Relaxed structures from a DFT study of interstitial N at the coincidence interface of Si-terminated CoSi2(111) with Ta-terminated WC-type TaN(0001)

They can include metastable forms and reference structures, such as a clean host or a free molecule. Learned potentials proposed many of the starting structures, and made any amorphous part.

A periodic cell (Co35N37Si70Ta48), relaxed in r2SCAN with the first 45 atoms held:
190
Lattice="9.3964 3.255 0 -7.5171 6.51 0 -0.1639 0.9145 26.5371" pbc="T T T"
Si 1.687 0.742 0.128
Si -0.131 4.011 0.103
Si 3.576 4.045 0.129
Si 7.318 3.988 0.099
Si -3.946 4.058 0.101
Si -2.024 7.272 0.135
Si 1.707 7.274 0.096
N 1.868 2.199 21.622
N -0.972 2.737 21.575
N 6.531 3.838 21.599
N 3.727 4.382 21.619
N 0.939 4.903 21.608
N -1.88 5.462 21.583
N -4.708 6.033 21.604
N 5.61 6.568 21.572
N -2.832 8.194 21.626
N 2.803 7.103 21.67
N -0.011 7.632 21.677
N 1.852 9.805 21.669
Ta 0.573 3.221 23.025
Ta 5.259 4.99 23.018
Ta -3.072 6.56 23.031
Ta -2.212 3.837 23.082
Ta 8.086 4.396 23.073
Ta 2.438 5.461 23.113
Ta -0.325 5.97 23.085
Ta -5.94 7.055 23.11
Ta 4.397 7.661 23.074
Ta -1.253 8.77 23.114
Ta 3.425 2.756 23.169
Ta 1.547 8.18 23.328
Si 5.187 3.729 25.204
Si 1.699 3.808 25.207
Si 3.328 7.011 25.234
Si -0.369 7.232 25.238
Si -4.138 7.261 25.209
Si 1.672 10.322 25.232
Si -2.219 3.852 25.54
Co -0.35 2.758 25.626
Co -2.204 6.015 25.647
Co 5.301 6.028 25.629
Co -5.937 5.936 25.697
Co 1.456 6.027 25.702
Co -0.284 9.345 25.703
Co 3.421 2.764 26.134
Si -0.222 1.829 1.568
Si -2.09 5.096 1.577
Si 1.655 5.097 1.585
Si 5.414 5.104 1.571
Si 3.539 8.341 1.582
Si -0.21 8.355 1.585
Si 3.521 1.835 1.788
Co -3.981 4.006 2.342
Co -0.23 3.999 2.34
Co 7.287 4.014 2.337
Co 1.652 7.261 2.349
Co 1.612 0.727 2.377
Co 3.532 4.045 2.376
Co -2.076 7.244 2.379
Si -2.116 2.919 3.132
Si 1.632 2.921 3.144
Si 5.411 2.927 3.137
Si -3.996 6.162 3.148
Si -0.215 6.154 3.146
Si 3.523 6.199 3.152
Si 1.615 9.416 3.155
Si 1.575 0.734 4.676
Si -4.056 3.987 4.661
Si -0.298 3.99 4.656
Si 3.464 3.996 4.677
Si 7.233 3.994 4.652
Si -2.171 7.244 4.681
Si 1.583 7.244 4.669
Co -2.182 2.904 5.423
Co 1.573 2.91 5.425
Co 5.354 2.912 5.416
Co -4.065 6.154 5.432
Co -0.302 6.151 5.437
Co 3.451 6.158 5.446
Co 1.573 9.411 5.444
Si 3.459 1.824 6.143
Si -0.313 1.819 6.194
Si -2.19 5.068 6.195
Si 1.564 5.073 6.22
Si 5.33 5.074 6.201
Si -0.308 8.321 6.202
Si 3.448 8.324 6.2
Si -2.26 2.89 7.713
Si 1.474 2.915 7.709
Si 5.298 2.908 7.704
Si -4.117 6.147 7.716
Si -0.366 6.139 7.733
Si 3.386 6.119 7.733
Si 1.512 9.393 7.732
Co 3.381 1.868 8.412
Co -0.412 1.819 8.516
Co -2.243 5.033 8.506
Co 1.49 5.055 8.547
Co 5.274 5.058 8.523
Co -0.37 8.307 8.509
Co 3.39 8.27 8.513
Si -5.999 7.233 9.099
Si -2.292 7.232 9.193
Si -4.124 3.968 9.29
Si -0.383 3.97 9.331
Si 3.372 4.01 9.297
Si 7.136 3.951 9.301
Si 1.482 7.209 9.311
Si 3.274 1.871 10.632
Si 3.327 8.252 10.749
Si -0.407 1.789 10.768
Si -2.308 5.021 10.758
Si 1.449 5.039 10.809
Si 5.243 5.09 10.766
Si -0.423 8.292 10.751
Co -6.052 7.191 11.318
Co -2.49 7.202 11.455
Co 7.061 3.857 11.727
Co 1.391 7.166 11.736
Co -4.043 3.898 11.77
Co 3.336 4.103 11.752
Co -0.358 3.956 11.857
Si 5.119 2.927 12.027
Si -0.626 6.182 12.042
Si -2.209 2.71 12.186
Si 1.588 2.7 12.243
Si -4.384 6.067 12.219
Si 3.418 6.278 12.223
Si 1.571 9.444 12.242
N -2.71 8.161 13.169
Ta 5.337 4.97 14.149
Ta 3.446 2.784 14.334
Ta 8.143 4.396 14.308
Ta -5.958 7.109 14.253
Ta 4.43 7.664 14.346
Ta 0.596 3.331 14.45
Ta -2.169 3.916 14.372
Ta 2.489 5.448 14.392
Ta -0.233 5.982 14.447
Ta -3.048 6.601 14.386
Ta 1.606 8.124 14.406
Ta -1.155 8.734 14.387
N 1.893 2.221 15.812
N -0.952 2.767 15.848
N 6.589 3.862 15.778
N 3.78 4.385 15.787
N -4.676 6.033 15.798
N 5.646 6.564 15.784
N 2.849 7.086 15.848
N -2.786 8.203 15.843
N 1.893 9.815 15.792
N 0.961 4.912 15.91
N -1.854 5.495 15.878
N 0.03 7.653 15.891
Ta 5.332 4.932 17.221
Ta -5.942 7.102 17.247
Ta 3.456 2.762 17.261
Ta 0.634 3.293 17.294
Ta -2.192 3.846 17.27
Ta 8.149 4.389 17.254
Ta 2.523 5.473 17.289
Ta -0.3 6.021 17.311
Ta -3.125 6.565 17.278
Ta 4.394 7.648 17.261
Ta 1.582 8.191 17.298
Ta -1.238 8.737 17.282
N 1.885 2.208 18.724
N -0.948 2.75 18.719
N 6.574 3.85 18.709
N 3.761 4.385 18.716
N 0.946 4.928 18.738
N -1.877 5.472 18.729
N -4.703 6.019 18.715
N 5.632 6.557 18.703
N 2.82 7.103 18.742
N -2.817 8.193 18.728
N 1.879 9.812 18.73
N 0.008 7.649 18.753
Ta 5.311 4.928 20.149
Ta 3.437 2.758 20.185
Ta 0.621 3.293 20.168
Ta -2.203 3.841 20.158
Ta 8.128 4.375 20.171
Ta 2.501 5.473 20.192
Ta -0.312 6.012 20.192
Ta -3.14 6.561 20.166
Ta -5.963 7.097 20.182
Ta 4.372 7.649 20.173
Ta 1.558 8.184 20.235
Ta -1.261 8.725 20.19

A periodic cell (Co35N37Si70Ta48), relaxed in r2SCAN with the first 45 atoms held:
190
Lattice="9.3964 3.255 0 -7.5171 6.51 0 -0.1639 0.9145 26.5371" pbc="T T T"
Si 1.687 0.742 0.128
Si -0.131 4.011 0.103
Si 3.576 4.045 0.129
Si 7.318 3.988 0.099
Si -3.946 4.058 0.101
Si -2.024 7.272 0.135
Si 1.707 7.274 0.096
N 1.868 2.199 21.622
N -0.972 2.737 21.575
N 6.531 3.838 21.599
N 3.727 4.382 21.619
N 0.939 4.903 21.608
N -1.88 5.462 21.583
N -4.708 6.033 21.604
N 5.61 6.568 21.572
N -2.832 8.194 21.626
N 2.803 7.103 21.67
N -0.011 7.632 21.677
N 1.852 9.805 21.669
Ta 0.573 3.221 23.025
Ta 5.259 4.99 23.018
Ta -3.072 6.56 23.031
Ta -2.212 3.837 23.082
Ta 8.086 4.396 23.073
Ta 2.438 5.461 23.113
Ta -0.325 5.97 23.085
Ta -5.94 7.055 23.11
Ta 4.397 7.661 23.074
Ta -1.253 8.77 23.114
Ta 3.425 2.756 23.169
Ta 1.547 8.18 23.328
Si 5.187 3.729 25.204
Si 1.699 3.808 25.207
Si 3.328 7.011 25.234
Si -0.369 7.232 25.238
Si -4.138 7.261 25.209
Si 1.672 10.322 25.232
Si -2.219 3.852 25.54
Co -0.35 2.758 25.626
Co -2.204 6.015 25.647
Co 5.301 6.028 25.629
Co -5.937 5.936 25.697
Co 1.456 6.027 25.702
Co -0.284 9.345 25.703
Co 3.421 2.764 26.134
Si -0.184 1.829 1.569
Si -5.816 5.085 1.581
Si -2.047 5.096 1.576
Si 1.695 5.095 1.584
Si 5.455 5.103 1.571
Si -0.169 8.354 1.585
Si 3.58 1.833 1.789
Co -3.931 4.008 2.341
Co -0.181 3.997 2.343
Co 7.333 4.015 2.339
Co 1.702 7.258 2.348
Co 1.664 0.729 2.374
Co 3.581 4.043 2.378
Co -2.021 7.244 2.384
Si -2.06 2.92 3.141
Si 1.691 2.919 3.148
Si -3.936 6.165 3.147
Si 3.585 6.2 3.146
Si 1.672 9.416 3.148
Si 5.468 2.926 3.151
Si -0.155 6.153 3.153
Si -3.944 3.994 4.656
Si -0.19 3.987 4.662
Si 3.573 3.99 4.681
Si 7.328 3.994 4.657
Si -5.83 7.239 4.675
Si -2.057 7.245 4.686
Si 1.692 7.239 4.665
Co -2.074 2.907 5.435
Co 1.69 2.898 5.431
Co 5.458 2.907 5.439
Co -3.942 6.163 5.429
Co -0.183 6.152 5.446
Co 3.576 6.157 5.434
Co 1.682 9.408 5.431
Si -0.195 1.815 6.178
Si 3.574 1.821 6.196
Si -2.067 5.072 6.208
Si 1.695 5.066 6.199
Si 5.452 5.071 6.222
Si -0.188 8.321 6.209
Si 3.572 8.328 6.17
Si -2.102 2.902 7.727
Si 1.67 2.884 7.717
Si 5.462 2.904 7.723
Si -0.199 6.134 7.743
Si 3.57 6.113 7.723
Si -3.93 6.167 7.714
Si 1.683 9.374 7.719
Co -0.244 1.793 8.479
Co 3.589 1.839 8.503
Co 1.688 5.042 8.504
Co -2.085 5.059 8.527
Co -0.209 8.303 8.52
Co 3.61 8.279 8.459
Co 5.44 5.051 8.556
Si -5.836 7.224 9.105
Si 1.709 7.233 9.223
Si 7.307 3.949 9.311
Si -3.937 3.956 9.317
Si -0.206 3.957 9.265
Si 3.56 3.977 9.315
Si -2.086 7.224 9.313
Si -0.222 1.788 10.725
Si 1.694 5.007 10.732
Si 3.6 8.301 10.709
Si 3.559 1.802 10.755
Si -2.119 5.032 10.777
Si 5.441 5.039 10.818
Si -0.231 8.314 10.762
Co -5.841 7.226 11.313
Co 1.73 7.285 11.523
Co -0.209 3.959 11.637
Co 7.22 3.843 11.784
Co -3.827 3.907 11.808
Co 3.502 4.057 11.786
Co -2.084 7.184 11.753
Si -0.162 6.13 11.896
Si -1.968 2.707 12.214
Si 1.698 2.75 12.225
Si 5.263 2.869 12.18
Si -4.145 6.143 12.234
Si 3.644 6.236 12.162
Si 1.79 9.53 12.209
N 1.071 6.592 13.176
Ta 5.335 4.938 14.145
Ta 3.439 2.803 14.323
Ta 8.123 4.363 14.343
Ta -5.942 7.123 14.254
Ta 4.415 7.657 14.339
Ta 0.54 3.307 14.399
Ta -2.201 3.895 14.398
Ta 2.506 5.462 14.356
Ta -0.408 5.975 14.424
Ta 1.594 8.157 14.382
Ta -1.251 8.71 14.387
Ta -3.098 6.597 14.453
N 1.867 2.231 15.792
N -0.978 2.752 15.849
N 6.565 3.853 15.783
N 3.761 4.379 15.785
N -4.713 6.029 15.818
N 5.613 6.563 15.792
N 2.817 7.091 15.828
N 1.87 9.823 15.818
N 0.918 4.931 15.859
N -1.908 5.482 15.92
N -0.002 7.634 15.867
N -2.82 8.211 15.859
Ta 5.308 4.931 17.227
Ta 3.433 2.764 17.261
Ta 0.61 3.299 17.275
Ta -2.218 3.841 17.282
Ta 8.128 4.388 17.264
Ta 2.496 5.471 17.267
Ta -0.326 6.015 17.306
Ta -3.155 6.565 17.298
Ta -5.968 7.105 17.253
Ta 4.366 7.644 17.262
Ta 1.556 8.189 17.288
Ta -1.264 8.733 17.282
N 1.867 2.211 18.719
N -0.96 2.75 18.722
N 6.557 3.847 18.711
N 3.742 4.386 18.711
N 0.931 4.928 18.727
N -1.894 5.47 18.735
N -4.723 6.017 18.722
N 5.613 6.555 18.709
N 2.8 7.101 18.736
N -0.009 7.647 18.745
N -2.835 8.195 18.733
N 1.864 9.809 18.731
Ta 3.427 2.759 20.186
Ta 0.613 3.294 20.163
Ta -2.212 3.84 20.162
Ta 8.12 4.375 20.173
Ta 5.301 4.926 20.15
Ta 2.491 5.472 20.187
Ta -0.32 6.012 20.19
Ta -3.149 6.56 20.171
Ta -5.972 7.097 20.184
Ta 4.362 7.647 20.174
Ta 1.55 8.182 20.233
Ta -1.269 8.724 20.191

A slab (Co35N37Si70Ta48), relaxed in r2SCAN with the first 45 atoms held:
190
Lattice="9.3964 3.255 0 -7.5171 6.51 0 0 0 37.41" pbc="T T F"
N -0.974 2.744 13.722
N -3.788 3.32 13.722
N 6.529 3.841 13.749
N 0.934 4.908 13.749
N -1.882 5.469 13.722
N -4.71 6.039 13.749
N -0.03 0.044 13.817
N 4.682 1.687 13.768
N 1.865 2.205 13.768
N 3.722 4.386 13.768
N 2.799 7.108 13.817
N -0.016 7.635 13.817
Ta -1.312 1.146 15.223
Ta 0.571 3.227 15.17
Ta -2.215 3.844 15.227
Ta -5.002 4.412 15.223
Ta 5.255 4.995 15.17
Ta -0.329 5.974 15.223
Ta -3.073 6.565 15.17
Ta 1.574 0.55 15.258
Ta 6.261 2.263 15.258
Ta 3.423 2.759 15.314
Ta 2.434 5.465 15.258
Ta 1.544 8.184 15.473
Si -0.207 0.553 17.38
Si 5.188 3.728 17.352
Si 1.702 3.803 17.352
Si 3.328 7.006 17.38
Si -0.368 7.228 17.38
Si -4.138 7.257 17.352
Si -2.215 3.844 17.686
Co -0.345 2.753 17.779
Co 7.234 2.831 17.846
Co -5.937 5.933 17.846
Co -2.204 6.009 17.779
Co 1.456 6.023 17.846
Co 5.302 6.026 17.779
Co 3.423 2.759 18.279
Si 1.526 1.652 18.813
Si -0.294 4.922 18.784
Si 7.155 4.897 18.784
Si -4.108 4.968 18.784
Si 3.413 4.956 18.813
Si -2.187 8.18 18.813
Si 1.544 8.184 18.778
N -0.962 2.759 5.303
Ta 1.548 0.585 6.524
Ta -1.274 1.137 6.462
Ta 6.239 2.202 6.509
Ta 3.438 2.763 6.507
Ta 0.599 3.3 6.459
Ta -2.211 3.841 6.456
Ta -5.048 4.396 6.507
Ta 5.295 4.928 6.52
Ta 2.497 5.479 6.509
Ta -0.334 6.022 6.522
Ta -3.165 6.569 6.505
Ta 1.542 8.17 6.514
N -0.026 0.038 7.987
N 4.677 1.676 7.984
N 1.864 2.22 7.982
N -0.962 2.758 7.975
N -3.787 3.309 7.98
N 6.556 3.836 7.982
N 3.748 4.392 7.978
N 0.926 4.931 7.983
N -1.907 5.477 7.979
N -4.732 6.024 7.979
N 2.795 7.101 7.988
N -0.023 7.63 7.983
Ta 1.539 0.592 9.414
Ta -1.276 1.127 9.405
Ta 6.243 2.214 9.415
Ta 3.425 2.761 9.412
Ta 0.608 3.302 9.4
Ta -2.217 3.847 9.396
Ta -5.037 4.39 9.411
Ta 5.306 4.931 9.407
Ta 2.486 5.473 9.414
Ta -0.335 6.011 9.411
Ta -3.156 6.559 9.407
Ta 1.543 8.183 9.426
N -0.025 0.041 10.881
N 4.678 1.679 10.867
N 1.86 2.215 10.867
N -0.964 2.755 10.854
N -3.784 3.308 10.858
N 6.556 3.841 10.864
N 3.734 4.387 10.868
N 0.921 4.929 10.863
N -1.898 5.472 10.858
N -4.724 6.018 10.865
N 2.793 7.104 10.88
N -0.017 7.641 10.883
Ta 1.541 0.589 12.332
Ta -1.28 1.123 12.319
Ta 6.244 2.214 12.332
Ta 3.423 2.76 12.332
Ta 0.607 3.297 12.302
Ta -2.215 3.844 12.297
Ta -5.039 4.396 12.321
Ta 5.297 4.929 12.305
Ta 2.485 5.475 12.332
Ta -0.325 6.014 12.321
Ta -3.152 6.562 12.305
Ta 1.544 8.184 12.376
Si -0.34 2.747 20.259
Si 7.189 2.761 20.268
Si -5.972 6.004 20.268
Si -2.203 6.013 20.258
Si 1.538 6.016 20.268
Si 5.297 6.021 20.259
Si 3.424 2.757 20.471
Co -4.085 4.93 21.032
Co -0.336 4.918 21.032
Co 7.175 4.932 21.032
Co 1.544 8.181 21.037
Co 1.509 1.651 21.071
Co 3.423 4.967 21.071
Co -2.179 8.162 21.07
Si -0.363 0.575 21.845
Si -2.214 3.84 21.833
Si 1.537 3.843 21.844
Si 5.309 3.846 21.844
Si -4.092 7.088 21.844
Si -0.311 7.077 21.845
Si 3.428 7.125 21.844
Si 1.541 1.666 23.378
Si -4.09 4.926 23.354
Si -0.333 4.922 23.355
Si 3.425 4.93 23.379
Si 7.181 4.926 23.355
Si -2.208 8.176 23.379
Si 1.546 8.18 23.36
Co -0.343 0.582 24.135
Co -2.213 3.838 24.127
Co 1.545 3.838 24.134
Co 5.305 3.838 24.134
Co -4.092 7.092 24.133
Co -0.328 7.087 24.135
Co 3.428 7.102 24.135
Si 7.18 2.748 24.889
Si -0.337 2.752 24.884
Si 3.424 2.752 24.892
Si -5.975 6.011 24.889
Si -2.213 6.005 24.884
Si 1.55 6.007 24.889
Si 5.304 6.008 24.884
Si -0.335 0.577 26.44
Si -2.212 3.833 26.436
Si 1.548 3.833 26.438
Si 5.305 3.832 26.438
Si -4.092 7.09 26.437
Si -0.33 7.085 26.44
Si 3.428 7.091 26.44
Co -0.332 2.747 27.188
Co 3.426 2.747 27.194
Co 7.184 2.744 27.191
Co -5.972 6.005 27.191
Co -2.212 6.003 27.187
Co 1.551 6.002 27.19
Co 5.306 6.002 27.188
Si 1.548 1.662 27.977
Si -4.091 4.917 27.971
Si -0.33 4.916 27.97
Si 3.429 4.914 27.978
Si 7.185 4.914 27.971
Si -2.212 8.17 27.977
Si 1.548 8.171 27.976
Si -0.331 2.746 29.492
Si 3.426 2.747 29.494
Si 7.184 2.746 29.494
Si -5.971 6.003 29.494
Si -2.212 6.003 29.491
Si 1.548 6.001 29.493
Si 5.305 6.001 29.492
Co 1.547 1.66 30.264
Co -4.09 4.915 30.257
Co -0.332 4.915 30.256
Co 3.427 4.916 30.265
Co 7.186 4.915 30.257
Co -2.211 8.169 30.264
Co 1.548 8.17 30.262
Si -0.333 0.575 30.916
Si -2.211 3.83 30.91
Si 1.547 3.831 30.916
Si 5.306 3.83 30.916
Si -4.091 7.084 30.916
Si -0.332 7.084 30.915
Si 3.427 7.086 30.916

A slab (Co35N37Si70Ta48), relaxed in r2SCAN with the first 45 atoms held:
190
Lattice="9.3964 3.255 0 -7.5171 6.51 0 0 0 37.41" pbc="T T F"
N -0.974 2.744 13.722
N -3.788 3.32 13.722
N 6.529 3.841 13.749
N 0.934 4.908 13.749
N -1.882 5.469 13.722
N -4.71 6.039 13.749
N -0.03 0.044 13.817
N 4.682 1.687 13.768
N 1.865 2.205 13.768
N 3.722 4.386 13.768
N 2.799 7.108 13.817
N -0.016 7.635 13.817
Ta -1.312 1.146 15.223
Ta 0.571 3.227 15.17
Ta -2.215 3.844 15.227
Ta -5.002 4.412 15.223
Ta 5.255 4.995 15.17
Ta -0.329 5.974 15.223
Ta -3.073 6.565 15.17
Ta 1.574 0.55 15.258
Ta 6.261 2.263 15.258
Ta 3.423 2.759 15.314
Ta 2.434 5.465 15.258
Ta 1.544 8.184 15.473
Si -0.207 0.553 17.38
Si 5.188 3.728 17.352
Si 1.702 3.803 17.352
Si 3.328 7.006 17.38
Si -0.368 7.228 17.38
Si -4.138 7.257 17.352
Si -2.215 3.844 17.686
Co -0.345 2.753 17.779
Co 7.234 2.831 17.846
Co -5.937 5.933 17.846
Co -2.204 6.009 17.779
Co 1.456 6.023 17.846
Co 5.302 6.026 17.779
Co 3.423 2.759 18.279
Si 1.526 1.652 18.813
Si -0.294 4.922 18.784
Si 7.155 4.897 18.784
Si -4.108 4.968 18.784
Si 3.413 4.956 18.813
Si -2.187 8.18 18.813
Si 1.544 8.184 18.778
Ta 3.082 5.54 4.942
N 1.342 5.901 5.549
Ta 1.538 0.589 6.499
Ta -1.237 1.136 6.502
Ta 6.239 2.234 6.52
Ta 3.463 2.873 6.516
Ta 0.684 3.463 6.514
Ta -2.184 3.857 6.504
Ta 5.293 4.92 6.54
Ta -0.387 6.042 6.535
Ta -3.198 6.58 6.508
Ta 4.33 7.586 6.515
Ta 1.618 8.02 6.499
N -0.009 0.039 7.954
N 4.681 1.678 7.977
N 1.856 2.243 7.963
N -0.954 2.76 7.956
N -3.779 3.301 7.993
N 6.591 3.83 7.987
N -1.933 5.463 7.992
N -4.722 6.04 7.974
N 2.809 7.162 8.048
N -0.023 7.638 7.994
N 3.803 4.341 8.054
N 0.837 4.908 8.06
Ta 2.481 5.47 9.333
Ta 1.544 0.598 9.407
Ta -1.266 1.126 9.405
Ta 6.252 2.214 9.421
Ta 3.432 2.76 9.413
Ta 0.596 3.302 9.408
Ta -2.222 3.841 9.407
Ta -5.041 4.396 9.414
Ta 5.308 4.923 9.416
Ta -0.345 6.007 9.425
Ta -3.159 6.561 9.411
Ta 1.55 8.188 9.423
N -0.021 0.042 10.882
N 4.679 1.678 10.875
N 1.859 2.213 10.874
N -0.967 2.752 10.863
N -3.785 3.308 10.87
N 6.561 3.84 10.87
N 3.729 4.389 10.861
N 0.923 4.93 10.859
N -1.902 5.471 10.868
N -4.724 6.02 10.868
N 2.791 7.1 10.873
N -0.015 7.645 10.893
Ta 1.541 0.59 12.33
Ta -1.279 1.123 12.32
Ta 6.246 2.214 12.334
Ta 3.423 2.761 12.329
Ta 0.608 3.298 12.302
Ta -2.216 3.843 12.301
Ta -5.04 4.395 12.318
Ta 5.296 4.929 12.304
Ta 2.484 5.474 12.313
Ta -0.324 6.013 12.321
Ta -3.153 6.562 12.306
Ta 1.545 8.183 12.372
Si -0.34 2.747 20.259
Si 7.189 2.762 20.268
Si -5.972 6.004 20.268
Si -2.203 6.013 20.258
Si 1.537 6.016 20.268
Si 5.297 6.022 20.259
Si 3.424 2.757 20.471
Co -4.086 4.93 21.032
Co -0.336 4.918 21.032
Co 7.175 4.932 21.032
Co 1.544 8.182 21.037
Co 1.509 1.651 21.07
Co 3.423 4.968 21.071
Co -2.179 8.162 21.07
Si -0.363 0.575 21.844
Si -2.214 3.841 21.833
Si 1.537 3.844 21.844
Si 5.308 3.846 21.844
Si -4.092 7.089 21.844
Si -0.311 7.078 21.844
Si 3.428 7.126 21.844
Si 1.541 1.667 23.378
Si -4.09 4.926 23.354
Si -0.333 4.922 23.354
Si 3.425 4.93 23.379
Si 7.181 4.926 23.355
Si -2.208 8.177 23.378
Si 1.546 8.18 23.36
Co -0.343 0.582 24.135
Co -2.213 3.838 24.127
Co 1.545 3.838 24.134
Co 5.305 3.838 24.134
Co -4.092 7.093 24.133
Co -0.328 7.087 24.134
Co 3.428 7.102 24.134
Si 7.18 2.748 24.889
Si -0.337 2.753 24.883
Si 3.424 2.752 24.892
Si -5.975 6.012 24.889
Si -2.213 6.005 24.884
Si 1.55 6.007 24.889
Si 5.304 6.009 24.884
Si -0.335 0.577 26.44
Si -2.211 3.833 26.436
Si 1.548 3.833 26.438
Si 5.305 3.832 26.438
Si -4.092 7.09 26.437
Si -0.33 7.086 26.439
Si 3.428 7.091 26.439
Co -0.333 2.747 27.187
Co 3.426 2.747 27.193
Co 7.184 2.744 27.19
Co -5.972 6.005 27.19
Co -2.212 6.003 27.187
Co 1.55 6.002 27.19
Co 5.306 6.002 27.187
Si 1.548 1.662 27.976
Si -4.091 4.917 27.97
Si -0.33 4.916 27.97
Si 3.429 4.915 27.977
Si 7.185 4.914 27.97
Si -2.212 8.17 27.977
Si 1.548 8.171 27.976
Si -0.331 2.746 29.491
Si 3.426 2.747 29.494
Si 7.184 2.746 29.493
Si -5.971 6.003 29.493
Si -2.212 6.003 29.491
Si 1.548 6.002 29.493
Si 5.305 6.001 29.491
Co 1.547 1.66 30.263
Co -4.09 4.915 30.256
Co -0.332 4.915 30.256
Co 3.427 4.916 30.264
Co 7.185 4.915 30.256
Co -2.211 8.169 30.263
Co 1.548 8.17 30.261
Si -0.333 0.575 30.915
Si -2.211 3.83 30.91
Si 1.547 3.831 30.915
Si 5.306 3.83 30.915
Si -4.091 7.085 30.915
Si -0.332 7.084 30.914
Si 3.427 7.086 30.915

A slab (Co35N36Si70Ta48), relaxed in r2SCAN with the first 45 atoms held:
189
Lattice="9.3964 3.255 0 -7.5171 6.51 0 0 0 37.41" pbc="T T F"
N -0.974 2.744 13.722
N -3.788 3.32 13.722
N 6.529 3.841 13.749
N 0.934 4.908 13.749
N -1.882 5.469 13.722
N -4.71 6.039 13.749
N -0.03 0.044 13.817
N 4.682 1.687 13.768
N 1.865 2.205 13.768
N 3.722 4.386 13.768
N 2.799 7.108 13.817
N -0.016 7.635 13.817
Ta -1.312 1.146 15.223
Ta 0.571 3.227 15.17
Ta -2.215 3.844 15.227
Ta -5.002 4.412 15.223
Ta 5.255 4.995 15.17
Ta -0.329 5.974 15.223
Ta -3.073 6.565 15.17
Ta 1.574 0.55 15.258
Ta 6.261 2.263 15.258
Ta 3.423 2.759 15.314
Ta 2.434 5.465 15.258
Ta 1.544 8.184 15.473
Si -0.207 0.553 17.38
Si 5.188 3.728 17.352
Si 1.702 3.803 17.352
Si 3.328 7.006 17.38
Si -0.368 7.228 17.38
Si -4.138 7.257 17.352
Si -2.215 3.844 17.686
Co -0.345 2.753 17.779
Co 7.234 2.831 17.846
Co -5.937 5.933 17.846
Co -2.204 6.009 17.779
Co 1.456 6.023 17.846
Co 5.302 6.026 17.779
Co 3.423 2.759 18.279
Si 1.526 1.652 18.813
Si -0.294 4.922 18.784
Si 7.155 4.897 18.784
Si -4.108 4.968 18.784
Si 3.413 4.956 18.813
Si -2.187 8.18 18.813
Si 1.544 8.184 18.778
Ta 2.482 5.474 5.305
Ta 1.542 0.587 6.506
Ta -1.276 1.129 6.503
Ta 6.241 2.217 6.507
Ta 3.422 2.856 6.523
Ta 0.64 3.391 6.521
Ta -2.213 3.844 6.5
Ta 5.203 4.915 6.521
Ta -0.249 5.966 6.522
Ta -3.155 6.557 6.5
Ta 4.277 7.593 6.525
Ta 1.604 8.105 6.53
N -0.019 0.056 7.975
N 4.687 1.668 7.97
N 1.86 2.231 7.989
N -0.974 2.754 7.967
N -3.798 3.297 7.985
N 6.563 3.834 7.971
N -1.912 5.467 7.966
N -4.72 6.027 7.97
N -0.009 7.632 7.994
N 3.787 4.34 8.064
N 0.853 4.907 8.063
N 2.807 7.169 8.071
Ta 1.545 0.598 9.411
Ta -1.275 1.129 9.406
Ta 6.25 2.21 9.411
Ta 3.432 2.757 9.416
Ta 0.596 3.302 9.411
Ta -2.224 3.841 9.399
Ta -5.038 4.396 9.416
Ta 5.304 4.921 9.411
Ta 2.483 5.473 9.353
Ta -0.339 6.009 9.415
Ta -3.154 6.558 9.402
Ta 1.549 8.191 9.43
N -0.022 0.046 10.886
N 4.682 1.676 10.872
N 1.86 2.212 10.878
N -0.968 2.753 10.863
N -3.783 3.306 10.869
N 6.557 3.838 10.868
N 3.73 4.388 10.866
N 0.923 4.931 10.862
N -1.901 5.471 10.862
N -4.721 6.021 10.868
N 2.793 7.101 10.881
N -0.017 7.644 10.893
Ta 1.541 0.59 12.331
Ta -1.28 1.123 12.32
Ta 6.245 2.213 12.331
Ta 3.423 2.76 12.33
Ta 0.607 3.298 12.303
Ta -2.216 3.844 12.299
Ta -5.039 4.396 12.319
Ta 5.296 4.928 12.303
Ta 2.485 5.474 12.316
Ta -0.325 6.013 12.319
Ta -3.152 6.561 12.304
Ta 1.544 8.184 12.375
Si -0.34 2.749 20.259
Si 7.189 2.763 20.268
Si -5.972 6.006 20.268
Si -2.203 6.015 20.258
Si 1.538 6.018 20.268
Si 5.297 6.023 20.259
Si 3.424 2.759 20.471
Co -4.085 4.932 21.032
Co -0.336 4.92 21.032
Co 7.175 4.934 21.032
Co 1.544 8.184 21.037
Co 1.509 1.653 21.07
Co 3.423 4.97 21.071
Co -2.179 8.164 21.07
Si -0.363 0.577 21.844
Si -2.214 3.843 21.833
Si 1.537 3.846 21.844
Si 5.308 3.848 21.844
Si -4.092 7.091 21.844
Si -0.311 7.08 21.844
Si 3.428 7.128 21.844
Si 1.541 1.671 23.378
Si -4.09 4.93 23.354
Si -0.333 4.926 23.354
Si 3.425 4.934 23.379
Si 7.181 4.93 23.354
Si -2.208 8.18 23.378
Si 1.546 8.184 23.36
Co -0.343 0.586 24.134
Co -2.213 3.843 24.127
Co 1.545 3.842 24.134
Co 5.305 3.842 24.134
Co -4.093 7.097 24.133
Co -0.328 7.091 24.134
Co 3.428 7.106 24.135
Si -0.337 2.757 24.883
Si 3.424 2.756 24.892
Si 7.18 2.752 24.889
Si -5.975 6.016 24.889
Si -2.213 6.01 24.883
Si 1.55 6.011 24.888
Si 5.304 6.013 24.884
Si -0.335 0.583 26.44
Si -2.212 3.839 26.436
Si 1.548 3.839 26.438
Si 5.305 3.838 26.438
Si -4.092 7.096 26.437
Si -0.33 7.091 26.439
Si 3.427 7.097 26.439
Co -0.333 2.753 27.187
Co 3.426 2.753 27.193
Co 7.183 2.75 27.19
Co -5.972 6.011 27.19
Co -2.212 6.009 27.187
Co 1.55 6.009 27.19
Co 5.305 6.008 27.187
Si 1.548 1.668 27.976
Si -4.091 4.923 27.97
Si -0.33 4.922 27.97
Si 3.428 4.921 27.977
Si 7.185 4.92 27.97
Si -2.212 8.176 27.976
Si 1.548 8.177 27.975
Si -0.332 2.753 29.491
Si 3.426 2.754 29.494
Si 7.184 2.752 29.493
Si -5.971 6.009 29.493
Si -2.212 6.01 29.491
Si 1.548 6.008 29.493
Si 5.304 6.007 29.491
Co 1.546 1.667 30.263
Co -4.09 4.921 30.256
Co -0.332 4.921 30.256
Co 3.427 4.923 30.264
Co 7.185 4.922 30.256
Co -2.211 8.176 30.263
Co 1.547 8.177 30.261
Si -0.333 0.582 30.915
Si -2.212 3.837 30.91
Si 1.547 3.838 30.915
Si 5.306 3.837 30.915
Si -4.092 7.091 30.915
Si -0.332 7.091 30.914
Si 3.427 7.093 30.915
